Relaxed structures from a DFT study of an interstitial O2 molecule in amorphous In-Zn oxide (In:Zn = 5:1)

They can include metastable forms and reference structures, such as a clean host or a free molecule. Learned potentials proposed many of the starting structures, and made any amorphous part.

A periodic cell (In60O104Zn12, charge -2), relaxed in HSE06:
176
Lattice="13.2563 0 0 0 13.2563 0 0 0 13.2563" pbc="T T T"
O 10.349 1.785 0.088
O 2.369 1.988 0.112
In 11.893 6.135 0.158
In 1.554 8.267 0.177
O 6.85 1.337 0.618
In 0.942 3.474 0.645
O 10.81 11.956 0.73
O 7.384 7.348 0.837
O 11.404 8.22 0.918
In 11.973 0.583 1.033
In 4.006 5.272 1.014
O 9.9 6.007 0.987
O 3.12 9.599 0.995
O 0.275 9.825 1.033
Zn 9.363 8.181 1.096
In 4.394 1.357 1.217
O 0.744 13.03 1.236
O 8.038 0.841 1.261
O 7.84 3.887 1.262
O 2.748 6.955 1.3
In 1.814 11.244 1.352
In 6.445 11.167 1.478
O 13.098 2.251 1.933
O 2.366 4.244 1.929
O 12.97 5.141 1.928
In 9.299 2.445 1.976
O 4.91 3.332 2.051
O 5.39 12.9 2.446
Zn 1.422 5.961 2.578
In 3.721 8.427 2.562
O 10.53 0.712 2.683
O 4.9 6.54 2.745
O 7.993 11.657 2.74
In 12.337 8.617 2.825
O 5.753 9.359 2.762
In 10.101 11.752 2.773
O 3.098 1.276 2.869
In 6.818 7.352 2.853
O 0.872 7.748 3.043
O 8.812 7.928 2.994
In 0.983 0.797 3.092
In 6.68 3.868 3.099
O 10.347 3.878 3.135
In 9.681 5.865 3.082
O 10.751 9.857 3.175
In 12.37 3.707 3.341
O 2.475 11.255 3.314
In 7.274 0.236 3.445
O 7.782 2.2 3.582
In 3.382 3.391 3.582
O 12.768 12.477 3.584
O 7.683 5.58 3.653
O 11.195 7.088 4.105
In 3.815 12.785 4.088
O 2.504 5.346 4.294
O 12.872 1.934 4.495
O 5.146 4.245 4.622
O 3.243 8.305 4.566
In 11.38 0.43 4.711
In 9.698 8.781 4.681
In 0.856 11.334 4.706
In 4.235 6.425 4.822
In 6.029 9.723 4.829
O 10.086 12.132 4.825
Zn 1.351 8.041 4.913
O 13.115 9.44 4.943
O 1.835 13.243 4.919
O 2.177 2.785 5.21
O 5.066 11.449 5.173
O 12.666 4.607 5.267
O 8.003 9.855 5.297
O 5.874 7.731 5.377
O 7.655 0.054 5.523
O 4.649 0.881 5.55
In 1.449 4.684 5.978
O 10.476 1.748 6.144
In 11.795 6.471 6.052
In 0.724 1.261 6.17
O 8.026 3.675 6.17
O 9.542 7.074 6.214
O 0.945 6.691 6.373
In 8.914 11.456 6.352
Zn 11.621 3.346 6.486
In 6.081 4.383 6.452
In 8.41 1.724 6.648
O 10.295 9.724 6.585
O 12.557 12.976 6.601
In 3.471 2.113 6.722
O 1.246 10.838 6.718
In 5.837 12.799 6.67
O 4.337 5.888 6.884
In 12.4 9.793 6.929
In 8.954 5.26 7.142
O 10.98 4.919 7.417
In 5.652 7.441 7.541
O 12.876 2.396 7.595
O 4.956 3.155 7.636
O 7.022 5.857 7.556
O 12.147 7.833 7.598
O 7.245 11.561 7.644
O 2.236 3.842 7.705
O 2.114 0.943 7.776
In 9.096 8.331 7.819
In 2.875 10.38 7.872
In 11.25 0.721 8.016
O 6.871 0.976 7.971
O 4.484 11.801 8.043
O 9.923 12.176 8.22
Zn 0.506 12.284 8.182
O 7.107 8.69 8.297
In 0.722 7.121 8.431
O 4.345 8.927 8.364
O 9.417 1.513 8.645
In 3.728 4.88 8.723
O 12.52 10.774 8.766
O 1.609 8.903 8.992
In 6.09 10.41 9.027
O 7.489 3.619 9.119
O 9.22 6.216 9.104
In 1.004 2.052 9.204
In 5.886 2.279 9.328
In 8.161 12.951 9.263
O 12.821 0.435 9.406
O 1.961 11.585 9.36
O 13.039 5.743 9.602
O 5.262 6.195 9.64
O 9.742 9.089 9.571
In 11.065 5.35 9.729
O 2.435 6.338 9.676
In 10.694 10.864 9.807
In 7.281 5.572 9.916
In 3.721 12.637 9.893
In 3.368 8.195 10.146
O 4.545 3.622 10.23
O 5.458 0.466 10.285
O 7.624 11.165 10.264
In 8.912 2.74 10.379
O 10.823 3.421 10.475
In 0.643 10.264 10.497
O 4.544 10.733 10.523
O 1.48 3.401 10.595
O 2.496 0.893 10.692
O 8.127 0.945 11.108
O 10.409 12.45 11.146
In 1.092 5.347 11.217
In 9.605 7.955 11.236
O 11.931 9.703 11.231
Zn 12.247 13.061 11.155
Zn 4.602 5.751 11.484
O 7.708 7.001 11.461
In 3.26 2.761 11.595
O 10.774 6.345 11.586
O 7.859 4.12 11.681
O 2.175 9.279 11.652
O 4.505 7.825 11.853
O 0.333 11.828 11.879
Zn 6.356 0.424 12.032
Zn 7.738 10.506 12.043
Zn 11.671 2.78 12.079
O 2.968 4.869 12.344
O 12.82 1.214 12.399
In 4.026 10.244 12.445
In 1.561 0.197 12.484
O 0.42 6.858 12.527
O 5.007 2.002 12.601
O 12.83 4.28 12.577
Zn 6.278 7.929 12.61
O 9.27 9.405 12.731
In 9.232 13.24 12.749
Zn 6.506 3.274 13.038
O 5.691 5.194 13.044
O 7.4 12.161 12.985
O 6.032 9.902 13.11
In 8.086 5.559 13.198
In 11.683 10.149 13.196
O 3.189 12.14 13.17
